Relaxed structures: Pm-3m BaMoO3(100) on Fm-3m NaCl(100)

1 cell of BaMoO3(100) on 1 of NaCl(100), with [001] along [011]; the film is strained by −2.6% and −2.6% in the plane and +2.2% along its normal. The learned potential PET-MAD placed the film on the substrate, for up to three pairs of terminations. DFT then relaxed up to 6 Å on each side of the interface, with the rest of the substrate held and the rest of the film rigid, and the same atoms of each slab alone.

The interface (3 Ba, 7 Cl, 3 Mo, 7 Na and 9 O atoms), relaxed in r2SCAN+rVV10:
29
Lattice="3.9255 0 0 0 3.9255 0 0 0 43.2" pbc="T T F"
Cl 1.966 1.96 6.903
Na 0.003 3.925 7.01
Na 1.974 1.968 9.717
Cl 0.003 3.925 9.748
Na 0 0 12.515
Cl 1.963 1.963 12.515
Cl 0 0 15.291
Na 1.963 1.963 15.291
Na 0 0 18.067
Cl 1.963 1.963 18.067
Na 1.958 1.96 20.778
Cl 3.92 3.923 20.9
Cl 1.952 1.959 23.517
Na 3.915 3.922 24.038
Mo 1.953 1.959 26.043
O 3.916 1.959 26.011
O 1.954 3.922 26.011
Ba 3.916 3.922 28.017
O 1.953 1.96 28.107
Mo 1.954 1.96 30.149
O 1.954 3.922 30.15
O 3.917 1.96 30.15
O 1.955 1.962 32.199
Ba 3.915 3.921 32.21
Mo 1.956 1.959 34.277
O 3.919 1.959 34.295
O 1.958 3.921 34.296
O 1.956 1.959 36.338
Ba 3.92 3.922 36.297

The strained slab of Pm-3m BaMoO3(100) alone (3 Ba, 3 Mo and 9 O atoms), relaxed in r2SCAN+rVV10:
15
Lattice="3.9255 0 0 0 3.9255 0 0 0 24" pbc="T T F"
O 3.911 1.957 6.824
O 1.948 3.92 6.824
Mo 1.948 1.958 6.904
Ba 3.91 3.92 8.795
O 1.948 1.957 8.898
Mo 1.948 1.957 10.965
O 3.91 1.957 10.955
O 1.948 3.92 10.955
O 1.948 1.959 13.006
Ba 3.908 3.918 13.017
Mo 1.949 1.956 15.084
O 3.912 1.956 15.102
O 1.951 3.918 15.103
O 1.949 1.956 17.145
Ba 3.913 3.919 17.104

The interface (3 Ba, 7 Cl, 3 Mo, 7 Na and 9 O atoms), relaxed in r2SCAN+rVV10:
29
Lattice="3.9255 0 0 0 3.9255 0 0 0 43.2" pbc="T T F"
Cl 1.966 1.96 6.594
Na 0.003 3.925 6.7
Na 1.974 1.968 9.407
Cl 0.003 3.925 9.439
Na 0 0 12.206
Cl 1.963 1.963 12.206
Cl 0 0 14.981
Na 1.963 1.963 14.981
Na 0 0 17.757
Cl 1.963 1.963 17.757
Na 1.957 1.957 20.515
Cl 3.919 3.92 20.583
Cl 1.951 1.953 23.267
Na 3.913 3.915 23.567
O 3.909 3.914 26.203
Ba 1.946 1.951 26.337
O 3.908 1.951 28.33
O 1.945 3.913 28.33
Mo 3.908 3.913 28.31
Ba 1.945 1.951 30.399
O 3.908 3.913 30.457
O 3.91 1.95 32.505
O 1.945 3.913 32.505
Mo 3.907 3.913 32.483
Ba 1.942 1.949 34.599
O 3.909 3.911 34.568
Mo 3.908 3.916 36.531
O 3.91 1.949 36.617
O 1.944 3.913 36.616

The strained slab of Pm-3m BaMoO3(100) alone (3 Ba, 3 Mo and 9 O atoms), relaxed in r2SCAN+rVV10:
15
Lattice="3.9255 0 0 0 3.9255 0 0 0 24" pbc="T T F"
Ba 1.936 1.945 6.813
O 3.899 3.908 6.785
Mo 3.899 3.909 8.84
O 3.899 1.946 8.852
O 1.936 3.908 8.852
Ba 1.936 1.946 10.93
O 3.899 3.908 10.988
O 3.902 1.946 13.034
O 1.937 3.909 13.033
Mo 3.899 3.909 13.012
Ba 1.934 1.945 15.127
O 3.9 3.906 15.096
O 3.901 1.945 17.145
O 1.936 3.908 17.144
Mo 3.899 3.911 17.059
